Relaxed structures from a DFT study of WCl6 adsorbed on bare monoclinic ZrO2(-111)

They can include metastable forms and reference structures, such as a clean host or a free molecule. Learned potentials proposed many of the starting structures, and made any amorphous part.

A slab (Cl6O72WZr36), relaxed in r2SCAN+rVV10 with the first 36 atoms held:
115
Lattice="11.9703 0 0 -4.9808 11.1149 0 0 0 30" pbc="T T F"
O 8.003 3.232 5
O 2.352 6.937 5
O -3.298 10.642 5
O 10.682 0.442 5.446
O 5.032 4.147 5.446
O -0.619 7.852 5.446
O 4.436 0.532 5.537
O -1.214 4.237 5.537
O 5.106 7.942 5.537
O 8.232 0.659 5.926
Zr 9.528 2.347 5.899
O 2.582 4.364 5.926
Zr 3.877 6.052 5.899
O -3.069 8.069 5.926
Zr -1.773 9.757 5.899
O 1.8 2.027 6.142
O 8.12 5.732 6.142
O 2.47 9.437 6.142
Zr 3.832 2.599 6.155
Zr -1.819 6.304 6.155
Zr 4.501 10.009 6.155
Zr 6.307 0.128 6.431
Zr 0.589 0.353 6.428
Zr 0.657 3.833 6.431
Zr 6.909 4.058 6.428
Zr 6.976 7.538 6.431
Zr 1.258 7.763 6.428
O 5.876 2.143 6.948
O 0.226 5.848 6.948
O 6.546 9.553 6.948
O -0.562 2.257 7.149
O 5.758 5.962 7.149
O 0.108 9.667 7.149
O 8.593 3.098 7.498
O 2.943 6.803 7.498
O -2.708 10.508 7.498
O 3.772 2.951 8.139
O -1.877 6.654 8.139
O 4.444 10.366 8.138
O 6.691 0.216 8.513
O 1.043 3.92 8.511
O 7.363 7.623 8.511
O 0.241 0.301 8.738
O 6.562 4.008 8.736
O 0.911 7.712 8.738
Zr -0.109 5.771 9.049
Zr 6.211 9.477 9.048
Zr 5.539 2.071 9.056
O 4.253 0.47 9.219
O -1.4 4.177 9.208
O 4.922 7.883 9.205
Zr -0.276 2.29 9.287
Zr 6.042 5.994 9.29
Zr 0.39 9.699 9.292
Zr 8.616 3.605 9.52
Zr 2.967 7.313 9.513
Zr -2.684 11.013 9.519
O 9.741 1.72 9.602
O 4.087 5.431 9.598
O -1.567 9.127 9.591
Zr 8.448 0.129 9.757
Zr 2.803 3.831 9.762
Zr -2.852 7.532 9.758
O 1.779 1.889 10.074
O 8.098 5.592 10.076
O 2.45 9.305 10.067
O 7.3 1.979 10.3
O 1.647 5.683 10.297
O -4.006 9.384 10.299
O 4.565 2.961 10.664
O -1.082 6.651 10.671
O 5.233 10.351 10.668
O -0.253 2.8 11.307
O 6.063 6.496 11.314
O 0.395 10.156 11.32
O 8.897 3.634 11.665
O 3.245 7.356 11.652
O -2.397 11.039 11.658
O 8.109 0.048 11.861
O 2.465 3.758 11.866
O -3.187 7.455 11.861
Zr 1.424 1.837 12.372
Zr 7.681 2.061 12.39
Zr 7.749 5.538 12.382
Zr 2.029 5.775 12.375
Zr 2.11 9.24 12.362
Zr -3.617 9.467 12.38
Zr 5.182 10.705 12.648
O 0.224 0.16 12.664
Zr 4.499 3.292 12.669
O 6.543 3.857 12.666
Zr -1.142 6.998 12.655
O 0.892 7.573 12.688
O 5.724 1.513 12.791
Zr -1.187 3.547 12.905
O 0.104 5.237 12.881
Zr 5.128 7.252 12.909
O 6.431 8.939 12.889
Zr -0.527 10.948 12.918
O 9.585 1.649 13.248
O 3.291 1.742 13.345
O 3.893 5.393 13.269
O -1.752 9.063 13.29
O -2.345 5.452 13.365
O 3.981 9.157 13.364
O 0.337 2.664 13.806
O 6.649 6.358 13.812
O 1.031 10.077 13.802
Cl 7.358 1.263 15.444
Cl 5.048 3.537 15.548
Cl 4.266 0.409 15.971
W 5.755 1.846 16.982
Cl 7.184 3.335 17.957
Cl 6.485 0.171 18.34
Cl 4.127 2.434 18.472

A slab (Cl6O72WZr36), relaxed in r2SCAN+rVV10 with the first 36 atoms held:
115
Lattice="11.9703 0 0 -4.9808 11.1149 0 0 0 30" pbc="T T F"
O 8.003 3.232 5
O 2.352 6.937 5
O -3.298 10.642 5
O 10.682 0.442 5.446
O 5.032 4.147 5.446
O -0.619 7.852 5.446
O 4.436 0.532 5.537
O -1.214 4.237 5.537
O 5.106 7.942 5.537
O 8.232 0.659 5.926
Zr 9.528 2.347 5.899
O 2.582 4.364 5.926
Zr 3.877 6.052 5.899
O -3.069 8.069 5.926
Zr -1.773 9.757 5.899
O 1.8 2.027 6.142
O 8.12 5.732 6.142
O 2.47 9.437 6.142
Zr 3.832 2.599 6.155
Zr -1.819 6.304 6.155
Zr 4.501 10.009 6.155
Zr 6.307 0.128 6.431
Zr 0.589 0.353 6.428
Zr 0.657 3.833 6.431
Zr 6.909 4.058 6.428
Zr 6.976 7.538 6.431
Zr 1.258 7.763 6.428
O 5.876 2.143 6.948
O 0.226 5.848 6.948
O 6.546 9.553 6.948
O -0.562 2.257 7.149
O 5.758 5.962 7.149
O 0.108 9.667 7.149
O 8.593 3.098 7.498
O 2.943 6.803 7.498
O -2.708 10.508 7.498
O 3.772 2.967 8.136
O -1.873 6.66 8.129
O 4.45 10.383 8.139
O 6.705 0.219 8.513
O 1.045 3.913 8.519
O 7.361 7.635 8.506
O 0.25 0.321 8.734
O 6.556 4.012 8.735
O 0.912 7.716 8.745
Zr 5.539 2.074 9.039
Zr -0.088 5.776 9.058
Zr 6.203 9.487 9.055
O 4.257 0.466 9.17
O -1.392 4.169 9.21
O 4.914 7.893 9.191
Zr -0.296 2.304 9.313
Zr 6.041 6.022 9.303
Zr 0.413 9.705 9.303
Zr 8.608 3.623 9.497
Zr 2.958 7.311 9.539
Zr -2.664 10.991 9.472
O 9.739 1.739 9.616
O 4.1 5.432 9.602
O -1.54 9.125 9.616
Zr -2.854 7.531 9.736
Zr 8.457 0.123 9.772
Zr 2.804 3.88 9.763
O 1.801 1.883 10.057
O 8.079 5.608 10.056
O 2.47 9.304 10.075
O 7.304 1.995 10.295
O 1.654 5.684 10.302
O -3.991 9.404 10.28
O -1.146 6.579 10.643
O 4.542 2.919 10.653
O 5.261 10.383 10.67
O 6.068 6.59 11.319
O 0.475 10.294 11.303
O -0.216 2.775 11.404
O 8.955 3.681 11.633
O -2.347 11.067 11.609
O 3.283 7.341 11.665
O -3.182 7.492 11.835
O 8.127 0.064 11.872
O 2.424 3.746 11.876
Zr 1.595 1.75 12.163
O 0.812 7.593 12.31
Zr 7.689 2.066 12.36
Zr 7.701 5.61 12.363
Zr 2.134 9.214 12.399
Zr -3.613 9.479 12.362
Zr 2.064 5.79 12.492
O 0.291 0.228 12.599
Zr 4.552 3.301 12.624
O 6.582 3.874 12.56
Zr -1.132 7.043 12.604
Zr 5.224 10.76 12.673
Zr -1.334 3.648 12.866
O 6.477 8.982 12.91
Zr -0.466 10.95 12.919
O 5.817 1.537 12.98
O 0.123 5.193 12.956
O 4.097 5.249 13.049
Zr 5.079 7.28 12.975
O 9.597 1.744 13.194
O -1.723 9.082 13.232
O 3.316 1.73 13.319
O -2.361 5.492 13.286
O 4.049 9.231 13.291
O 6.653 6.391 13.818
O 1.004 10.005 13.813
O 0.445 2.432 14.045
Cl 2.595 7.04 14.691
Cl 10.876 0.26 15.507
Cl -1.506 3.612 15.61
W 0.392 2.099 15.795
Cl 2.036 0.531 15.944
Cl 1.877 3.768 16.224
Cl -0.213 2.076 18.02
